Relaxed structures from a DFT study of these cases:
- interstitial Cl in AuAl2 (Fm-3m)
- Cl on Al's site in AuAl2 (Fm-3m)
- Cl on Au's site in AuAl2 (Fm-3m)

They can include metastable forms and reference structures, such as a clean host or a free molecule. Learned potentials proposed many of the starting structures, and made any amorphous part.

A periodic cell (Al128Au64Cl), relaxed in r2SCAN:
193
Lattice="0 12.0247 12.0247 12.0247 0 12.0247 12.0247 12.0247 0" pbc="T T T"
Au 0.011 0.014 0.021
Au 6.017 6.024 0.031
Au 9.023 9.023 0.021
Al 4.994 4.034 1.073
Al 1.521 1.534 1.51
Al 7.517 7.525 1.522
Al 10.531 10.531 1.516
Cl 3.822 4.179 3.006
Al 4.556 1.355 4.544
Al 7.645 4.51 4.497
Al 7.517 7.525 4.491
Al 10.547 7.53 4.509
Al 4.47 7.552 4.522
Al 7.515 10.528 4.504
Al 10.531 10.531 4.496
Al 13.539 10.527 4.508
Al 10.531 13.547 4.502
Al 13.545 13.558 4.502
Al 1.383 4.555 4.601
Al 4.994 4.034 4.94
Au 6.017 6.024 5.981
Au 9.023 9.023 5.991
Au 12.036 12.039 5.991
Au 15.026 15.006 6.067
Al 7.517 4.497 7.512
Al 10.543 4.517 7.517
Al 4.503 7.505 7.496
Al 7.522 7.514 7.485
Al 10.516 7.515 7.493
Al 13.522 7.524 7.502
Al 4.521 10.526 7.514
Al 7.515 10.515 7.495
Al 10.522 10.533 7.482
Al 13.532 10.53 7.499
Al 16.528 10.484 7.546
Al 7.514 13.525 7.504
Al 10.529 13.533 7.499
Al 13.519 13.51 7.53
Al 16.548 13.496 7.547
Al 10.495 16.515 7.543
Al 13.526 16.535 7.532
Al 7.522 1.495 7.553
Al 4.489 4.535 7.603
Al 1.485 7.533 7.562
Au 9.008 6.009 8.996
Au 15.019 6.028 9.004
Au 6.014 8.995 8.987
Au 12.011 9.036 8.983
Au 18.039 8.995 9.05
Au 3.005 12.013 9.007
Au 9.027 12.021 8.99
Au 15.03 12.013 9.03
Au 21.051 12.021 9.047
Au 12.029 15.026 9.019
Au 18.036 15.031 9.03
Au 9.008 18.033 9.041
Au 15.019 18.052 9.033
Au 12.011 21.061 9.054
Al 10.529 1.508 10.538
Al 7.513 4.513 10.52
Al 10.495 4.491 10.494
Al 13.526 4.51 10.505
Al 4.515 7.516 10.52
Al 7.503 7.501 10.506
Al 10.492 7.544 10.466
Al 13.509 7.533 10.475
Al 16.528 7.505 10.541
Al 1.507 10.53 10.538
Al 4.503 10.484 10.491
Al 7.53 10.494 10.473
Al 10.517 10.523 10.508
Al 13.501 10.528 10.499
Al 16.546 10.526 10.523
Al 19.54 10.515 10.542
Al 4.524 13.496 10.49
Al 7.522 13.519 10.484
Al 10.533 13.511 10.501
Al 13.534 13.531 10.523
Al 16.532 13.525 10.531
Al 19.539 13.525 10.533
Al 7.517 16.522 10.526
Al 10.543 16.541 10.52
Al 13.528 16.53 10.528
Al 16.531 16.534 10.538
Al 10.516 19.54 10.544
Al 13.522 19.549 10.535
Au 11.957 6.036 11.948
Au 3.009 9.014 12.024
Au 9.01 9.008 12.001
Au 15.013 9.05 11.989
Au 6.03 11.958 11.961
Au 12.026 12.023 12.014
Au 18.036 12.026 12.032
Au 9.055 15.019 11.994
Au 15.031 15.029 12.029
Au 21.035 15.032 12.025
Au 12.036 18.04 12.028
Au 18.035 18.035 12.024
Al 13.408 4.555 13.436
Al 13.384 7.637 13.384
Al 7.627 13.391 13.38
Al 10.495 4.522 13.514
Al 7.51 7.512 13.519
Al 10.484 7.518 13.521
Al 16.495 7.552 13.515
Al 4.519 10.493 13.514
Al 7.514 10.481 13.519
Al 10.508 10.523 13.49
Al 13.517 10.54 13.533
Al 16.524 10.521 13.519
Al 19.54 10.528 13.533
Al 4.556 13.38 13.493
Al 10.551 13.523 13.529
Al 13.529 13.525 13.523
Al 16.532 13.528 13.532
Al 19.541 13.53 13.529
Al 22.556 13.547 13.535
Al 7.645 16.535 13.54
Al 10.552 16.53 13.517
Al 13.535 16.534 13.53
Al 16.533 16.531 13.532
Al 19.532 16.532 13.527
Al 13.536 19.542 13.534
Al 16.533 19.533 13.526
Al 10.547 19.555 13.528
Al 13.539 22.552 13.529
Au 12.036 3.047 15.031
Au 14.694 6.373 15.031
Au 18.024 9.027 15.031
Au 11.97 9.053 15.031
Au 3.015 12.026 15.031
Au 9.032 11.995 15.031
Au 15.028 12.024 15.031
Au 21.047 12.036 15.031
Au 6.329 14.783 15.031
Au 12.031 15.029 15.031
Au 18.037 15.027 15.031
Au 15.036 18.035 15.031
Au 21.03 18.038 15.031
Au 9.062 18.063 15.031
Au 18.035 21.032 15.031
Au 12.043 21.054 15.031
Al 10.484 7.518 16.54
Al 7.514 10.481 16.543
Al 13.517 10.54 16.529
Al 16.524 10.521 16.542
Al 10.551 13.523 16.533
Al 13.529 13.525 16.539
Al 16.532 13.528 16.53
Al 19.541 13.53 16.533
Al 10.552 16.53 16.545
Al 13.535 16.534 16.532
Al 16.533 16.531 16.53
Al 19.532 16.532 16.535
Al 22.519 16.547 16.548
Al 13.536 19.542 16.528
Al 16.533 19.533 16.536
Al 19.535 19.536 16.543
Al 16.544 22.518 16.548
Al 10.508 10.523 16.572
Al 13.384 7.637 16.678
Al 7.627 13.391 16.682
Au 12.026 12.023 18.048
Au 18.036 12.026 18.03
Au 15.031 15.029 18.033
Au 21.035 15.032 18.037
Au 12.036 18.04 18.034
Au 18.035 18.035 18.038
Au 15.033 21.039 18.038
Au 15.013 9.05 18.073
Au 9.055 15.019 18.068
Au 23.982 18.061 18.114
Au 21.035 21.033 18.061
Au 18.055 23.983 18.101
Al 13.534 13.531 19.538
Al 16.532 13.525 19.531
Al 13.528 16.53 19.534
Al 16.531 16.534 19.523
Al 19.537 16.538 19.542
Al 16.539 19.541 19.542
Al 10.517 10.523 19.554
Al 13.501 10.528 19.563
Al 10.533 13.511 19.561
Al 19.528 19.526 19.556
Al 22.517 19.569 19.596
Al 19.555 22.519 19.589
Au 12.029 15.026 21.043
Au 18.036 15.031 21.031
Al 13.519 13.51 22.532
Al 16.514 16.56 22.459
Al 19.546 19.539 22.576
Al 22.547 22.557 22.58
Au 15.026 15.006 23.995

A periodic cell (Al128Au64Cl), relaxed in r2SCAN:
193
Lattice="0 12.0247 12.0247 12.0247 0 12.0247 12.0247 12.0247 0" pbc="T T T"
Au 11.712 11.767 0.084
Al 7.523 7.507 1.523
Al 4.6 4.574 1.618
Al 10.404 10.359 1.67
Al 1.012 1.04 1.99
Au 3.019 6.037 3.032
Au 9.013 5.991 3.024
Au 6.012 9.011 3.008
Au 8.992 12.012 3.034
Au 6.059 3.017 3.069
Au 12.001 8.931 3.09
Au 15.034 11.998 3.078
Al 4.512 1.502 4.528
Al 1.517 4.509 4.498
Al 4.524 4.524 4.543
Al 4.527 7.521 4.525
Al 7.516 7.513 4.517
Al 7.513 10.497 4.519
Al 10.527 13.52 4.507
Al 7.53 4.521 4.558
Al 10.49 7.474 4.56
Al 10.516 10.511 4.556
Al 13.512 10.482 4.557
Al 13.551 13.56 4.622
Au 3.024 3.026 6.035
Au 9.028 3 6.035
Au 6.02 6.028 6.04
Au 12.02 5.989 6.04
Au 9.007 9.009 6.039
Au 15.037 9.004 6.031
Au 6.027 12.019 5.994
Au 12.025 12.023 6.032
Au 18.036 12.02 6.021
Al 7.504 1.508 7.519
Al 4.518 4.52 7.534
Al 7.519 4.509 7.533
Al 10.506 4.512 7.539
Al 1.518 7.497 7.491
Al 4.504 7.527 7.529
Al 7.508 7.525 7.546
Al 10.52 7.51 7.536
Al 13.515 7.522 7.519
Al 4.529 10.51 7.491
Al 7.512 10.525 7.528
Al 10.519 10.515 7.526
Al 13.533 10.519 7.531
Al 16.532 10.521 7.524
Al 7.559 13.514 7.476
Al 10.527 13.536 7.517
Al 13.535 13.53 7.539
Al 16.538 13.526 7.526
Al 10.539 16.528 7.503
Al 13.525 16.54 7.517
Au 11.99 3.008 9.036
Au 9.01 6.021 9.037
Au 5.999 9.035 9.036
Au 12.023 9.022 9.026
Au 9.027 12.025 9.017
Au 15.035 12.024 9.027
Au 12.029 15.033 9.02
Au 18.033 15.032 9.026
Au 9.04 18.042 9
Au 15.03 18.038 9.021
Al 4.681 13.569 10.437
Al 10.497 1.465 10.527
Al 7.496 4.521 10.523
Al 10.508 4.516 10.538
Al 13.502 4.632 10.517
Al 4.492 7.53 10.526
Al 7.504 7.529 10.533
Al 10.508 7.533 10.527
Al 13.535 7.536 10.517
Al 16.541 7.539 10.525
Al 1.454 10.443 10.463
Al 4.481 10.546 10.523
Al 7.505 10.539 10.526
Al 10.52 10.527 10.526
Al 13.531 10.524 10.527
Al 16.537 10.52 10.521
Al 19.534 10.515 10.528
Al 7.551 13.538 10.507
Al 10.531 13.528 10.521
Al 13.531 13.526 10.527
Al 16.535 13.528 10.526
Al 19.541 13.523 10.511
Al 7.566 16.537 10.509
Al 10.529 16.531 10.516
Al 13.533 16.531 10.521
Al 16.528 16.537 10.525
Al 10.531 19.522 10.517
Al 13.518 19.527 10.51
Au 12.012 6.041 12.035
Au 9.007 9.037 12.026
Au 15.034 9.016 12.028
Au 12.026 12.024 12.025
Au 18.039 12.022 12.022
Au 5.999 12.052 12.028
Cl 2.09 12.941 12.025
Au 9.029 15.029 12.026
Au 15.031 15.029 12.025
Au 21.014 15.044 12.015
Au 6.041 18.042 12.024
Au 12.026 18.027 12.024
Au 18.019 18.049 12.024
Au 9.014 21.015 12.025
Au 15.003 21.057 12.022
Al 10.515 4.523 13.511
Al 13.566 4.534 13.523
Al 7.502 7.527 13.516
Al 10.51 7.534 13.527
Al 13.533 7.515 13.538
Al 16.541 7.522 13.522
Al 7.501 10.539 13.523
Al 10.519 10.528 13.524
Al 13.528 10.52 13.524
Al 16.536 10.519 13.529
Al 19.516 10.515 13.524
Al 4.484 10.55 13.527
Al 7.528 13.538 13.54
Al 10.525 13.523 13.528
Al 13.529 13.524 13.522
Al 16.531 13.525 13.522
Al 19.519 13.521 13.533
Al 22.424 13.554 13.532
Al 7.533 16.525 13.533
Al 10.524 16.527 13.534
Al 13.528 16.525 13.529
Al 16.529 16.536 13.523
Al 19.523 16.547 13.523
Al 10.518 19.489 13.54
Al 13.518 19.505 13.542
Al 16.517 19.551 13.523
Al 4.587 13.577 13.586
Al 13.487 22.375 13.612
Au 12.023 3.041 15.013
Au 9.01 6.021 15.012
Au 5.996 9.032 15.013
Au 12.024 9.023 15.024
Au 9.018 12.026 15.029
Au 15.032 12.021 15.023
Au 12.023 15.027 15.029
Au 18.033 15.033 15.023
Au 15.03 18.028 15.032
Al 10.522 7.512 16.516
Al 13.522 7.527 16.53
Al 7.504 10.527 16.521
Al 10.511 10.513 16.516
Al 13.53 10.518 16.523
Al 16.534 10.524 16.526
Al 10.515 13.53 16.532
Al 13.525 13.52 16.511
Al 16.537 13.522 16.519
Al 19.534 13.54 16.53
Al 10.528 16.517 16.547
Al 13.52 16.529 16.533
Al 16.541 16.537 16.523
Al 19.545 16.535 16.514
Al 22.544 16.55 16.511
Al 16.53 19.544 16.521
Al 19.531 19.547 16.503
Al 7.534 13.513 16.558
Al 13.542 19.497 16.573
Al 16.545 22.527 16.559
Au 12.031 6.003 18.014
Au 9.003 9.011 18.009
Au 15.035 9.02 18.028
Au 12.004 12.007 18.015
Au 15.032 15.03 18.017
Au 21.066 15.036 18.009
Au 18.047 18.049 18.01
Al 13.495 13.504 19.428
Al 10.507 10.506 19.507
Al 13.529 10.519 19.521
Al 16.574 13.544 19.493
Al 13.536 16.529 19.542
Al 16.545 16.54 19.493
Al 19.582 16.565 19.489
Al 16.559 19.543 19.531
Al 19.542 19.54 19.532
Al 22.534 19.525 19.492
Al 19.534 22.529 19.524
Al 10.522 13.514 19.552
Au 12.014 8.972 20.98
Au 15.058 12.021 20.971
Au 18.125 15.055 20.96
Au 15.044 18.064 21.016
Au 18.044 21.044 21.042
Au 21.019 24.036 21.018
Al 13.991 14.019 22.059
Al 16.696 16.651 22.38
Al 22.481 22.455 22.431
Al 19.549 19.533 22.526
Au 15.288 15.344 23.966

A periodic cell (Al127Au64Cl), relaxed in r2SCAN:
192
Lattice="0 12.0247 12.0247 12.0247 0 12.0247 12.0247 12.0247 0" pbc="T T T"
Au 6.011 6.011 0.002
Au 9.02 9.02 0.002
Cl 1.503 1.503 1.503
Al 4.516 4.516 1.527
Al 7.515 7.515 1.506
Al 10.515 10.515 1.527
Au 6.031 3.02 3.02
Au 3.02 6.031 3.02
Au 9.019 6.012 3.005
Au 6.012 9.019 3.005
Au 12.011 9 3.02
Au 9 12.011 3.02
Al 4.516 1.527 4.516
Al 1.527 4.516 4.516
Al 4.521 4.521 4.521
Al 7.524 4.52 4.52
Al 4.52 7.524 4.52
Al 7.515 7.515 4.509
Al 10.511 7.507 4.52
Al 7.507 10.511 4.52
Al 10.51 10.51 4.521
Al 13.504 10.515 4.516
Al 10.515 13.504 4.516
Al 13.528 13.528 4.604
Au 6.011 0.002 6.011
Au 3.02 3.02 6.031
Au 9.019 3.005 6.012
Au 0.002 6.011 6.011
Au 6.018 6.018 6.018
Au 12.026 6.012 6.012
Au 3.005 9.019 6.012
Au 9.013 9.013 6.018
Au 15.029 9.02 6.011
Au 6.012 12.026 6.012
Au 12.011 12.011 6.031
Au 9.02 15.029 6.011
Al 7.515 1.506 7.515
Al 4.52 4.52 7.524
Al 7.515 4.509 7.515
Al 10.511 4.52 7.507
Al 1.506 7.515 7.515
Al 4.509 7.515 7.515
Al 7.515 7.515 7.515
Al 10.522 7.515 7.515
Al 13.525 7.515 7.515
Al 4.52 10.511 7.507
Al 7.515 10.522 7.515
Al 10.511 10.511 7.524
Al 13.533 10.519 7.522
Al 16.532 10.523 7.526
Al 7.515 13.525 7.515
Al 10.519 13.533 7.522
Al 13.528 13.528 7.531
Al 16.536 13.522 7.522
Al 10.523 16.532 7.526
Al 13.522 16.536 7.522
Au 9.02 0.002 9.02
Au 6.012 3.005 9.019
Au 12.011 3.02 9
Au 3.005 6.012 9.019
Au 9.013 6.018 9.013
Au 15.029 6.011 9.02
Au 0.002 9.02 9.02
Au 6.018 9.013 9.013
Au 12.026 9.019 9.019
Au 18.037 9.019 9.019
Au 3.02 12.011 9
Au 9.019 12.026 9.019
Au 15.031 12.025 9.025
Au 6.011 15.029 9.02
Au 12.025 15.031 9.025
Au 9.019 18.037 9.019
Al 10.515 1.527 10.515
Al 7.507 4.52 10.511
Al 10.51 4.521 10.51
Al 13.504 4.516 10.515
Al 4.52 7.507 10.511
Al 7.515 7.515 10.522
Al 10.511 7.524 10.511
Al 13.533 7.522 10.519
Al 16.532 7.526 10.523
Al 1.527 10.515 10.515
Al 4.521 10.51 10.51
Al 7.524 10.511 10.511
Al 10.525 10.525 10.525
Al 13.526 10.522 10.522
Al 16.534 10.522 10.522
Al 19.53 10.523 10.523
Al 4.516 13.504 10.515
Al 7.522 13.533 10.519
Al 10.522 13.526 10.522
Al 13.528 13.528 10.528
Al 16.533 13.529 10.522
Al 19.534 13.522 10.519
Al 7.526 16.532 10.523
Al 10.522 16.534 10.522
Al 13.529 16.533 10.522
Al 16.531 16.531 10.525
Al 10.523 19.53 10.523
Al 13.522 19.534 10.519
Au 9 3.02 12.011
Au 6.012 6.012 12.026
Au 12.011 6.031 12.011
Au 3.02 9 12.011
Au 9.019 9.019 12.026
Au 15.031 9.025 12.025
Au 6.031 12.011 12.011
Au 12.023 12.023 12.023
Au 18.03 12.025 12.025
Au 9.025 15.031 12.025
Au 15.033 15.033 12.023
Au 12.025 18.03 12.025
Al 10.515 4.516 13.504
Al 13.528 4.604 13.528
Al 7.515 7.515 13.525
Al 10.519 7.522 13.533
Al 13.528 7.531 13.528
Al 16.536 7.522 13.522
Al 4.516 10.515 13.504
Al 7.522 10.519 13.533
Al 10.522 10.522 13.526
Al 13.528 10.528 13.528
Al 16.533 10.522 13.529
Al 19.534 10.519 13.522
Al 4.604 13.528 13.528
Al 7.531 13.528 13.528
Al 10.528 13.528 13.528
Al 13.528 13.528 13.528
Al 16.527 13.528 13.528
Al 19.525 13.528 13.528
Al 22.452 13.528 13.528
Al 7.522 16.536 13.522
Al 10.522 16.533 13.529
Al 13.528 16.527 13.528
Al 16.533 16.533 13.526
Al 19.534 16.536 13.533
Al 10.519 19.534 13.522
Al 13.528 19.525 13.528
Al 16.536 19.534 13.533
Al 13.528 22.452 13.528
Au 9.02 6.011 15.029
Au 6.011 9.02 15.029
Au 12.025 9.025 15.031
Au 9.025 12.025 15.031
Au 15.033 12.023 15.033
Au 12.023 15.033 15.033
Au 18.03 15.031 15.031
Au 15.031 18.03 15.031
Au 23.965 15.115 15.115
Au 15.115 23.965 15.115
Al 10.523 7.526 16.532
Al 13.522 7.522 16.536
Al 7.526 10.523 16.532
Al 10.522 10.522 16.534
Al 13.529 10.522 16.533
Al 16.531 10.525 16.531
Al 7.522 13.522 16.536
Al 10.522 13.529 16.533
Al 13.528 13.528 16.527
Al 16.533 13.526 16.533
Al 19.534 13.533 16.536
Al 10.525 16.531 16.531
Al 13.526 16.533 16.533
Al 16.534 16.534 16.534
Al 19.53 16.532 16.532
Al 13.533 19.534 16.536
Al 16.532 19.53 16.532
Al 19.54 19.54 16.534
Al 22.504 16.576 16.576
Al 16.576 22.504 16.576
Au 9.019 9.019 18.037
Au 12.025 12.025 18.03
Au 15.031 15.031 18.03
Au 18.037 18.037 18.037
Al 10.523 10.523 19.53
Al 13.522 10.519 19.534
Al 10.519 13.522 19.534
Al 13.528 13.528 19.525
Al 16.536 13.533 19.534
Al 13.533 16.536 19.534
Al 16.532 16.532 19.53
Al 19.54 16.534 19.54
Al 16.534 19.54 19.54
Al 19.54 19.54 19.54
Al 22.546 19.54 19.54
Al 19.54 22.546 19.54
Al 13.528 13.528 22.452
Al 16.576 16.576 22.504
Al 19.54 19.54 22.546
Al 22.504 22.504 22.504
Au 15.115 15.115 23.965
Au 23.965 23.965 23.965

A periodic cell (Al128Au63Cl), relaxed in r2SCAN:
192
Lattice="0 12.0247 12.0247 12.0247 0 12.0247 12.0247 12.0247 0" pbc="T T T"
Au 3.004 3.004 0.001
Au 6.017 6.018 0.001
Au 9.027 9.025 -0.001
Cl 0 0.222 0.222
Al 4.513 4.514 1.503
Al 7.516 7.516 1.507
Al 1.671 1.677 1.677
Al 10.333 10.331 1.694
Au 3.004 0.001 3.004
Au 0 3.014 3.014
Au 6.018 3.008 3.008
Au 3.008 6.018 3.008
Au 9.015 6.004 3.01
Au 6.006 9.016 3.01
Au 12.025 9.02 3.003
Au 9.021 12.026 3.004
Al 4.513 1.503 4.514
Al 1.503 4.519 4.519
Al 4.505 4.505 4.505
Al 7.514 4.509 4.509
Al 4.511 7.514 4.51
Al 7.519 7.52 4.506
Al 10.519 7.513 4.512
Al 7.511 10.523 4.514
Al 10.524 10.525 4.558
Al 13.525 10.525 4.558
Al 10.526 13.527 4.552
Al 13.524 13.527 4.552
Au 6.017 0.001 6.018
Au 3.008 3.008 6.018
Au 9.015 3.01 6.004
Au 0 6.023 6.023
Au 6.013 6.011 6.011
Au 12.025 6.013 6.013
Au 3.011 9.015 6.004
Au 9.016 9.017 6.02
Au 15.034 9.017 6.02
Au 6.008 12.025 6.018
Au 12.025 12.026 6.026
Au 9.016 15.033 6.018
Al 7.516 1.507 7.516
Al 4.511 4.51 7.514
Al 7.519 4.506 7.52
Al 10.519 4.512 7.513
Al 1.511 7.517 7.517
Al 4.508 7.518 7.518
Al 7.513 7.514 7.514
Al 10.524 7.518 7.518
Al 13.526 7.518 7.518
Al 4.509 10.518 7.516
Al 7.517 10.524 7.518
Al 10.519 10.519 7.527
Al 13.531 10.519 7.527
Al 16.532 10.524 7.518
Al 7.517 13.525 7.518
Al 10.519 13.531 7.527
Al 13.531 13.531 7.527
Al 16.532 13.525 7.518
Al 10.524 16.532 7.518
Al 13.525 16.532 7.518
Au 9.027 -0.001 9.025
Au 6.006 3.01 9.016
Au 12.025 3.003 9.02
Au 3.011 6.004 9.015
Au 9.016 6.02 9.017
Au 15.034 6.02 9.017
Au 0 9.024 9.024
Au 6.02 9.016 9.016
Au 12.025 9.02 9.02
Au 18.03 9.016 9.016
Au 2.998 12.024 9.025
Au 9.02 12.025 9.02
Au 15.029 12.025 9.02
Au 6.019 15.034 9.016
Au 12.025 15.029 9.02
Au 9.014 18.029 9.015
Al 10.333 1.694 10.331
Al 1.679 10.342 10.342
Al 7.511 4.514 10.523
Al 10.524 4.558 10.525
Al 13.525 4.558 10.525
Al 4.509 7.516 10.518
Al 7.517 7.518 10.524
Al 10.519 7.527 10.519
Al 13.531 7.527 10.519
Al 16.532 7.518 10.524
Al 4.558 10.523 10.523
Al 7.527 10.518 10.518
Al 10.523 10.523 10.523
Al 13.527 10.523 10.523
Al 16.522 10.518 10.518
Al 19.492 10.523 10.523
Al 4.559 13.527 10.526
Al 7.527 13.531 10.518
Al 10.523 13.526 10.523
Al 13.526 13.526 10.523
Al 16.522 13.531 10.518
Al 19.49 13.527 10.526
Al 7.517 16.532 10.525
Al 10.517 16.521 10.517
Al 13.532 16.521 10.517
Al 16.533 16.532 10.525
Al 10.522 19.488 10.522
Al 13.527 19.488 10.522
Au 9.021 3.004 12.026
Au 6.008 6.018 12.025
Au 12.025 6.026 12.026
Au 2.998 9.025 12.024
Au 9.02 9.02 12.025
Au 15.029 9.02 12.025
Au 6.026 12.025 12.025
Au 12.025 12.024 12.024
Au 18.023 12.025 12.025
Au 9.02 15.029 12.024
Au 15.029 15.029 12.024
Au 12.025 18.021 12.024
Al 10.526 4.552 13.527
Al 13.524 4.552 13.527
Al 7.517 7.518 13.525
Al 10.519 7.527 13.531
Al 13.531 7.527 13.531
Al 16.532 7.518 13.525
Al 4.559 10.526 13.527
Al 7.527 10.518 13.531
Al 10.523 10.523 13.526
Al 13.526 10.523 13.526
Al 16.522 10.518 13.531
Al 19.49 10.526 13.527
Al 4.553 13.525 13.525
Al 7.527 13.531 13.531
Al 10.524 13.526 13.526
Al 13.526 13.526 13.526
Al 16.523 13.531 13.531
Al 19.497 13.525 13.525
Al 7.517 16.532 13.525
Al 10.518 16.521 13.531
Al 13.532 16.521 13.531
Al 16.533 16.532 13.525
Al 19.537 16.538 13.528
Al 10.525 19.486 13.526
Al 13.525 19.486 13.526
Al 16.533 19.541 13.532
Al 22.379 13.702 13.702
Al 13.716 22.356 13.719
Au 9.016 6.018 15.033
Au 6.019 9.016 15.034
Au 12.025 9.02 15.029
Au 9.02 12.024 15.029
Au 15.029 12.024 15.029
Au 12.025 15.029 15.029
Au 18.032 15.033 15.033
Au 15.034 18.029 15.035
Al 10.524 7.518 16.532
Al 13.525 7.518 16.532
Al 7.517 10.525 16.532
Al 10.517 10.517 16.521
Al 13.532 10.517 16.521
Al 16.533 10.525 16.532
Al 7.517 13.525 16.532
Al 10.518 13.531 16.521
Al 13.532 13.531 16.521
Al 16.533 13.525 16.532
Al 19.537 13.528 16.538
Al 10.525 16.532 16.532
Al 13.524 16.532 16.532
Al 16.535 16.534 16.534
Al 19.545 16.53 16.53
Al 22.546 16.543 16.543
Al 13.53 19.538 16.537
Al 16.53 19.545 16.531
Al 19.539 19.539 16.535
Al 16.538 22.547 16.539
Au 9.014 9.015 18.029
Au 12.025 12.024 18.021
Au 15.034 15.035 18.029
Au 18.037 18.035 18.035
Al 10.522 10.522 19.488
Al 13.527 10.522 19.488
Al 10.525 13.526 19.486
Al 13.525 13.526 19.486
Al 16.533 13.532 19.541
Al 13.53 16.537 19.538
Al 16.53 16.531 19.545
Al 19.539 16.535 19.539
Al 16.536 19.539 19.539
Al 19.542 19.543 19.543
Al 22.539 19.542 19.542
Al 19.54 22.543 19.54
Al 13.716 13.719 22.356
Al 22.371 22.367 22.367
Al 16.538 16.539 22.547
Al 19.54 19.54 22.543
